Relaxed structures from a DFT study of these cases:
- a layer of atomic O on the Ir(111) surface; 5.2 O atoms/nm²
- subsurface interstitial O under the Ir(111) surface
- inward diffusion of O at the Ir(111) surface
- outward diffusion of O at the Ir(111) surface
- the transition state for diffusion of O into the Ir(111) surface

They can include metastable forms, forms that only their symmetry keeps from distorting, and reference structures, such as a clean host or a free molecule. Many lattices were held, and may come from another functional. Learned potentials proposed many of the starting structures, and made any amorphous part.

A slab (54 Ir and 3 O atoms), relaxed in rev-vdW-DF2 with the first 18 atoms held:
57
Lattice="8.1915 0 0 -4.0958 7.0941 0 0 0 24.6" pbc="T T F"
Ir 1.365 0.788 5.5
Ir 4.096 0.788 5.5
Ir 6.826 0.788 5.5
Ir 0 3.153 5.5
Ir 2.731 3.153 5.5
Ir 5.461 3.153 5.5
Ir -1.365 5.518 5.5
Ir 1.365 5.518 5.5
Ir 4.096 5.518 5.5
Ir 0 0 7.73
Ir 2.731 0 7.73
Ir 5.461 0 7.73
Ir -1.365 2.365 7.73
Ir 1.365 2.365 7.73
Ir 4.096 2.365 7.73
Ir -2.73 4.729 7.73
Ir 0 4.729 7.73
Ir 2.73 4.729 7.73
Ir -0.005 1.58 9.937
Ir 2.731 1.577 9.924
Ir 5.467 1.58 9.937
Ir -1.365 3.929 9.946
Ir 1.365 3.944 9.944
Ir 4.097 3.944 9.944
Ir -2.737 6.304 9.931
Ir 0.007 6.304 9.931
Ir 2.731 6.307 9.937
Ir 1.346 0.814 12.138
Ir 4.116 0.814 12.138
Ir 2.731 3.152 12.137
Ir -1.364 5.502 12.118
Ir 6.827 0.79 12.184
Ir 0.006 3.165 12.21
Ir 5.457 3.164 12.21
Ir 1.361 5.519 12.196
Ir 4.101 5.52 12.196
Ir -1.365 7.089 14.175
Ir 0.025 0.011 14.383
Ir 5.438 0.011 14.384
Ir 1.376 2.349 14.443
Ir 4.087 2.349 14.442
Ir 6.827 2.352 14.41
Ir 0.011 4.735 14.437
Ir 2.732 4.726 14.397
Ir 5.452 4.736 14.436
O 2.731 0.003 16.183
Ir 1.321 3.901 16.64
Ir 4.143 3.901 16.64
Ir -1.364 3.977 16.596
Ir 2.731 6.35 16.565
Ir 0.012 1.555 16.672
Ir 5.452 1.554 16.671
Ir -2.963 6.139 16.804
Ir 0.234 6.139 16.804
Ir 2.732 1.759 16.934
O 6.827 0.807 17.997
O 2.732 3.41 18.074

A slab (54 Ir and 3 O atoms), relaxed in rev-vdW-DF2 with the first 18 atoms held:
57
Lattice="8.1915 0 0 -4.0958 7.0941 0 0 0 24.6" pbc="T T F"
Ir 1.365 0.788 5.5
Ir 4.096 0.788 5.5
Ir 6.826 0.788 5.5
Ir 0 3.153 5.5
Ir 2.731 3.153 5.5
Ir 5.461 3.153 5.5
Ir -1.365 5.518 5.5
Ir 1.365 5.518 5.5
Ir 4.096 5.518 5.5
Ir 0 0 7.73
Ir 2.731 0 7.73
Ir 5.461 0 7.73
Ir -1.365 2.365 7.73
Ir 1.365 2.365 7.73
Ir 4.096 2.365 7.73
Ir -2.73 4.729 7.73
Ir 0 4.729 7.73
Ir 2.73 4.729 7.73
Ir 2.73 1.542 9.916
Ir -0.004 1.575 9.949
Ir 5.463 1.575 9.949
Ir 1.334 3.959 9.915
Ir 4.126 3.959 9.916
Ir 2.73 6.31 9.949
Ir -1.366 3.938 9.951
Ir -2.734 6.308 9.951
Ir 0.003 6.308 9.951
Ir 2.729 3.154 11.922
Ir 1.364 0.792 12.217
Ir 4.093 0.792 12.217
Ir 6.825 0.789 12.182
Ir 0.001 3.154 12.217
Ir 5.457 3.154 12.217
Ir -1.367 5.519 12.176
Ir 1.366 5.516 12.217
Ir 4.092 5.516 12.217
O 2.727 3.155 13.878
Ir -1.368 2.372 14.425
Ir -4.094 7.093 14.426
Ir 1.357 7.093 14.425
Ir 2.727 0.024 14.452
Ir 0.017 4.72 14.452
Ir 5.438 4.72 14.452
Ir 1.162 2.251 14.58
Ir 4.292 2.251 14.58
Ir 2.727 4.962 14.58
Ir -1.369 3.977 16.621
Ir -2.705 6.291 16.62
Ir -0.033 6.29 16.621
Ir 2.726 1.514 16.721
Ir 1.307 3.974 16.721
Ir 4.148 3.975 16.721
Ir -0.048 1.553 16.762
Ir 5.502 1.553 16.762
Ir 2.726 6.359 16.762
O 2.727 3.154 17.962
O 6.823 0.79 18.171

A slab (54 Ir and 3 O atoms), relaxed in rev-vdW-DF2 with the first 18 atoms held:
57
Lattice="8.1915 0 0 -4.0958 7.0941 0 0 0 24.6" pbc="T T F"
Ir 1.365 0.788 5.5
Ir 4.096 0.788 5.5
Ir 6.826 0.788 5.5
Ir 0 3.153 5.5
Ir 2.731 3.153 5.5
Ir 5.461 3.153 5.5
Ir -1.365 5.518 5.5
Ir 1.365 5.518 5.5
Ir 4.096 5.518 5.5
Ir 0 0 7.73
Ir 2.731 0 7.73
Ir 5.461 0 7.73
Ir -1.365 2.365 7.73
Ir 1.365 2.365 7.73
Ir 4.096 2.365 7.73
Ir -2.73 4.729 7.73
Ir 0 4.729 7.73
Ir 2.73 4.729 7.73
Ir 2.731 1.574 9.949
Ir 5.463 1.574 9.949
Ir 4.099 3.898 9.911
Ir -2.694 6.33 9.913
Ir 0.005 6.309 9.95
Ir 2.694 6.328 9.911
Ir 0 1.579 9.955
Ir -1.362 3.935 9.959
Ir 1.362 3.94 9.955
Ir 4.093 5.52 11.896
Ir 1.361 0.785 12.229
Ir 4.089 0.79 12.242
Ir 6.833 0.782 12.204
Ir 0.003 3.154 12.214
Ir 2.732 3.168 12.167
Ir 5.453 3.164 12.227
Ir -1.375 5.515 12.167
Ir 1.364 5.51 12.232
O 4.079 5.528 13.834
Ir 6.818 2.362 14.436
Ir 1.371 7.088 14.448
Ir 2.728 0.01 14.466
Ir 1.369 2.368 14.46
Ir 4.103 2.363 14.466
Ir -0.002 4.715 14.462
Ir 0.01 0.218 14.607
Ir -2.562 4.612 14.583
Ir 2.543 4.632 14.62
Ir -0.021 6.288 16.646
Ir 2.737 1.526 16.7
Ir 5.456 1.563 16.695
Ir -1.323 3.95 16.718
Ir 4.151 3.959 16.732
Ir -2.696 6.278 16.661
Ir 2.727 6.311 16.717
Ir 0.006 1.599 16.809
Ir 1.302 3.948 16.803
O 2.739 3.127 18.012
O 6.802 0.81 18.064

A slab (54 Ir and 3 O atoms), relaxed in rev-vdW-DF2 with the first 18 atoms held:
57
Lattice="8.1915 0 0 -4.0958 7.0941 0 0 0 24.6" pbc="T T F"
Ir 1.365 0.788 5.5
Ir 4.096 0.788 5.5
Ir 6.826 0.788 5.5
Ir 0 3.153 5.5
Ir 2.731 3.153 5.5
Ir 5.461 3.153 5.5
Ir -1.365 5.518 5.5
Ir 1.365 5.518 5.5
Ir 4.096 5.518 5.5
Ir 0 0 7.73
Ir 2.731 0 7.73
Ir 5.461 0 7.73
Ir -1.365 2.365 7.73
Ir 1.365 2.365 7.73
Ir 4.096 2.365 7.73
Ir -2.73 4.729 7.73
Ir 0 4.729 7.73
Ir 2.73 4.729 7.73
Ir 0.001 1.577 9.941
Ir 2.731 1.567 9.942
Ir 5.46 1.577 9.941
Ir 1.372 3.95 9.921
Ir 4.089 3.95 9.921
Ir 2.73 6.297 9.914
Ir -1.365 3.937 9.951
Ir -2.728 6.311 9.951
Ir -0.003 6.311 9.951
Ir 6.826 0.597 12.102
Ir 0.176 3.259 12.127
Ir 5.285 3.258 12.127
Ir 1.362 0.798 12.22
Ir 4.099 0.798 12.22
Ir 2.731 3.137 12.166
Ir -1.365 5.515 12.158
Ir 1.355 5.524 12.237
Ir 4.106 5.524 12.236
O -1.365 2.367 12.935
Ir 2.73 0.02 14.44
Ir 1.374 7.092 14.435
Ir 4.087 7.093 14.435
Ir 1.344 2.363 14.466
Ir 4.117 2.362 14.466
Ir 0.003 4.711 14.464
Ir 2.731 4.734 14.474
Ir 5.457 4.711 14.464
Ir 6.827 2.325 14.893
Ir -2.695 6.317 16.641
Ir -0.036 6.317 16.641
Ir 2.731 1.536 16.715
Ir 1.322 3.961 16.695
Ir 4.139 3.96 16.695
Ir -1.366 4.074 16.734
Ir 2.731 6.306 16.663
Ir 0.079 1.544 16.87
Ir 5.382 1.543 16.868
O 2.73 3.185 17.988
O 6.826 0.713 18.081

A slab (54 Ir and 3 O atoms), relaxed in rev-vdW-DF2 with the first 18 atoms held:
57
Lattice="8.1915 0 0 -4.0958 7.0941 0 0 0 24.6" pbc="T T F"
Ir 1.365 0.788 5.5
Ir 4.096 0.788 5.5
Ir 6.826 0.788 5.5
Ir 0 3.153 5.5
Ir 2.731 3.153 5.5
Ir 5.461 3.153 5.5
Ir -1.365 5.518 5.5
Ir 1.365 5.518 5.5
Ir 4.096 5.518 5.5
Ir 0 0 7.73
Ir 2.731 0 7.73
Ir 5.461 0 7.73
Ir -1.365 2.365 7.73
Ir 1.365 2.365 7.73
Ir 4.096 2.365 7.73
Ir -2.73 4.729 7.73
Ir 0 4.729 7.73
Ir 2.73 4.729 7.73
Ir -0.005 1.574 9.93
Ir 2.736 1.577 9.927
Ir 5.463 1.573 9.939
Ir -1.369 3.942 9.94
Ir 1.368 3.945 9.929
Ir 4.11 3.948 9.949
Ir -2.73 6.302 9.94
Ir 0.005 6.308 9.939
Ir 2.729 6.308 9.94
Ir 1.368 0.764 12.143
Ir -0.023 3.169 12.144
Ir 2.741 3.158 12.124
Ir 4.09 0.793 12.192
Ir 6.834 0.793 12.181
Ir 5.458 3.155 12.193
Ir -1.353 5.526 12.162
Ir 1.366 5.509 12.192
Ir 4.096 5.514 12.192
Ir 1.352 2.356 14.203
Ir 0 0.013 14.413
Ir 2.722 0.037 14.414
Ir -1.352 2.358 14.415
Ir 4.104 2.367 14.416
Ir 0.028 4.703 14.414
Ir 2.737 4.734 14.416
Ir 5.457 4.727 14.424
Ir 1.36 7.091 14.366
O 1.289 2.318 16.217
Ir 5.5 1.567 16.617
Ir -1.367 3.961 16.606
Ir 4.125 3.957 16.638
Ir -2.713 6.294 16.606
Ir -0.078 6.26 16.581
Ir 2.744 6.344 16.615
Ir 2.971 1.429 16.836
Ir 1.359 4.223 16.831
Ir -0.169 1.476 17.133
O 2.852 3.225 18.006
O 6.528 0.613 18.136

A slab (54 Ir and 3 O atoms), relaxed in rev-vdW-DF2 with the first 18 atoms held:
57
Lattice="8.1915 0 0 -4.0958 7.0941 0 0 0 24.6" pbc="T T F"
Ir 1.365 0.788 5.5
Ir 4.096 0.788 5.5
Ir 6.826 0.788 5.5
Ir 0 3.153 5.5
Ir 2.731 3.153 5.5
Ir 5.461 3.153 5.5
Ir -1.365 5.518 5.5
Ir 1.365 5.518 5.5
Ir 4.096 5.518 5.5
Ir 0 0 7.73
Ir 2.731 0 7.73
Ir 5.461 0 7.73
Ir -1.365 2.365 7.73
Ir 1.365 2.365 7.73
Ir 4.096 2.365 7.73
Ir -2.73 4.729 7.73
Ir 0 4.729 7.73
Ir 2.73 4.729 7.73
Ir -0.005 1.575 9.933
Ir 2.732 1.577 9.929
Ir 5.462 1.573 9.932
Ir -1.363 3.938 9.94
Ir 1.366 3.944 9.927
Ir 4.102 3.947 9.949
Ir -2.731 6.31 9.944
Ir 0.004 6.307 9.939
Ir 2.729 6.306 9.939
Ir 1.369 0.769 12.168
Ir 4.09 0.787 12.182
Ir 6.823 0.791 12.171
Ir 2.72 3.15 12.153
Ir -0.013 3.168 12.161
Ir 5.449 3.159 12.165
Ir -1.353 5.524 12.153
Ir 1.367 5.511 12.191
Ir 4.093 5.509 12.176
Ir 1.317 2.337 14.29
Ir 2.727 0.028 14.412
Ir 5.472 0.002 14.398
Ir 8.18 0.007 14.391
Ir -1.364 2.363 14.362
Ir 4.085 2.387 14.359
Ir 0.022 4.712 14.417
Ir 2.748 4.742 14.409
Ir 5.461 4.72 14.402
O 1.09 2.272 16.381
Ir 5.496 1.611 16.536
Ir -1.35 3.907 16.608
Ir 4.132 3.977 16.616
Ir -2.678 6.277 16.566
Ir -0.043 6.287 16.579
Ir 2.788 6.383 16.644
Ir 2.94 1.466 16.728
Ir 1.389 4.223 16.788
Ir -0.33 1.522 17.502
O 2.853 3.209 17.969
O 7.19 0.062 18.487

A slab (54 Ir and 3 O atoms), relaxed in rev-vdW-DF2 with the first 18 atoms held:
57
Lattice="8.1915 0 0 -4.0958 7.0941 0 0 0 24.6" pbc="T T F"
Ir 1.365 0.788 5.5
Ir 4.096 0.788 5.5
Ir 6.826 0.788 5.5
Ir 0 3.153 5.5
Ir 2.731 3.153 5.5
Ir 5.461 3.153 5.5
Ir -1.365 5.518 5.5
Ir 1.365 5.518 5.5
Ir 4.096 5.518 5.5
Ir 0 0 7.73
Ir 2.731 0 7.73
Ir 5.461 0 7.73
Ir -1.365 2.365 7.73
Ir 1.365 2.365 7.73
Ir 4.096 2.365 7.73
Ir -2.73 4.729 7.73
Ir 0 4.729 7.73
Ir 2.73 4.729 7.73
Ir -0.001 1.576 9.947
Ir 2.733 1.577 9.941
Ir 5.461 1.569 9.949
Ir -1.379 3.942 9.92
Ir 1.367 3.944 9.941
Ir 4.111 3.951 9.91
Ir -2.736 6.294 9.92
Ir 0.012 6.312 9.948
Ir 2.724 6.31 9.949
Ir 1.36 0.584 12.123
Ir 2.894 3.247 12.085
Ir -0.18 3.25 12.123
Ir 4.082 0.792 12.219
Ir 6.834 0.793 12.204
Ir 5.452 3.145 12.236
Ir -1.35 5.527 12.172
Ir 1.362 5.504 12.219
Ir 4.085 5.514 12.236
O 1.369 2.367 12.932
Ir 1.363 7.092 14.417
Ir 0.011 0.009 14.453
Ir 2.724 0.024 14.463
Ir -1.352 2.37 14.454
Ir 4.1 2.364 14.475
Ir 0.018 4.712 14.463
Ir 2.732 4.734 14.475
Ir 5.454 4.726 14.473
Ir 1.393 2.381 14.885
Ir -1.372 3.971 16.634
Ir -2.709 6.286 16.634
Ir -0.014 6.298 16.64
Ir 5.467 1.558 16.696
Ir 4.137 3.965 16.691
Ir 2.719 6.322 16.695
Ir -0.057 1.546 16.787
Ir 2.79 1.459 16.848
Ir 1.293 4.052 16.847
O 2.769 3.176 18.005
O 6.74 0.739 18.094

A slab (54 Ir and 3 O atoms), relaxed in rev-vdW-DF2 with the first 18 atoms held:
57
Lattice="8.1915 0 0 -4.0958 7.0941 0 0 0 24.6" pbc="T T F"
Ir 1.365 0.788 5.5
Ir 4.096 0.788 5.5
Ir 6.826 0.788 5.5
Ir 0 3.153 5.5
Ir 2.731 3.153 5.5
Ir 5.461 3.153 5.5
Ir -1.365 5.518 5.5
Ir 1.365 5.518 5.5
Ir 4.096 5.518 5.5
Ir 0 0 7.73
Ir 2.731 0 7.73
Ir 5.461 0 7.73
Ir -1.365 2.365 7.73
Ir 1.365 2.365 7.73
Ir 4.096 2.365 7.73
Ir -2.73 4.729 7.73
Ir 0 4.729 7.73
Ir 2.73 4.729 7.73
Ir -0.006 1.573 9.934
Ir 2.733 1.574 9.931
Ir 5.462 1.577 9.934
Ir -1.367 3.945 9.944
Ir 1.365 3.944 9.931
Ir 4.098 3.942 9.939
Ir -2.728 6.303 9.944
Ir 0.004 6.308 9.93
Ir 2.731 6.307 9.934
Ir 1.376 0.783 12.123
Ir 0.001 3.164 12.123
Ir 4.088 0.791 12.193
Ir 6.823 0.786 12.175
Ir 2.683 3.125 12.154
Ir 5.444 3.167 12.154
Ir -1.354 5.523 12.175
Ir 1.365 5.507 12.193
Ir 4.1 5.495 12.154
Ir 4.135 2.372 14.349
Ir 2.756 4.758 14.349
Ir 2.725 0.053 14.409
O 0.433 1.826 14.374
Ir 6.744 2.465 14.366
Ir 0.043 4.696 14.409
Ir 4.143 6.972 14.366
Ir 1.362 7.091 14.411
Ir -2.713 4.739 14.477
Ir 1.818 2.623 15.43
Ir 5.502 1.576 16.625
Ir 4.022 3.898 16.604
Ir -1.333 3.958 16.633
Ir -2.698 6.326 16.633
Ir 0.03 6.322 16.601
Ir 2.754 6.342 16.625
Ir 2.782 1.303 17.35
Ir 0.109 1.638 17.29
Ir 1.154 4.12 17.349
O 6.71 0.72 18.071
O 2.851 3.222 18.171
